Relaxed structures: Fm-3m Ni(111) on P63/mmc C(0001)

1 cell of Ni(111) on 1 of C(0001), with [01-1] along [11-20]; the film is strained by +0.1% and +0.1% in the plane and −0.1% along its normal. The learned potential PET-MAD placed the film on the substrate, for up to three pairs of terminations. DFT then relaxed up to 6 Å on each side of the interface, with the rest of the substrate held and the rest of the film rigid, and the same atoms of each slab alone.

The interface (C8Ni6), relaxed in r2SCAN+rVV10:
14
Lattice="2.456 0 0 -1.228 2.1269 0 0 0 35.84" pbc="T T F"
C -0.019 1.413 6.723
C 1.209 2.122 6.723
C 1.222 0.707 10.227
C 1.222 2.125 10.226
C -0.019 1.337 13.691
C 1.21 2.045 13.692
C 0.429 0.138 17.035
C 1.648 0.842 17.033
Ni 1.101 0.531 19.137
Ni -0.146 1.223 21.131
Ni 1.08 1.935 23.122
Ni 1.074 0.516 25.129
Ni -0.154 1.225 27.129
Ni 1.075 1.934 29.129

The strained slab of Fm-3m Ni(111) alone (Ni6), relaxed in r2SCAN+rVV10:
6
Lattice="2.456 0 0 -1.228 2.1269 0 0 0 23.04" pbc="T T F"
Ni 1.081 0.512 6.533
Ni -0.145 1.219 8.511
Ni 1.077 1.932 10.509
Ni 1.077 0.514 12.52
Ni -0.151 1.223 14.52
Ni 1.077 1.932 16.52
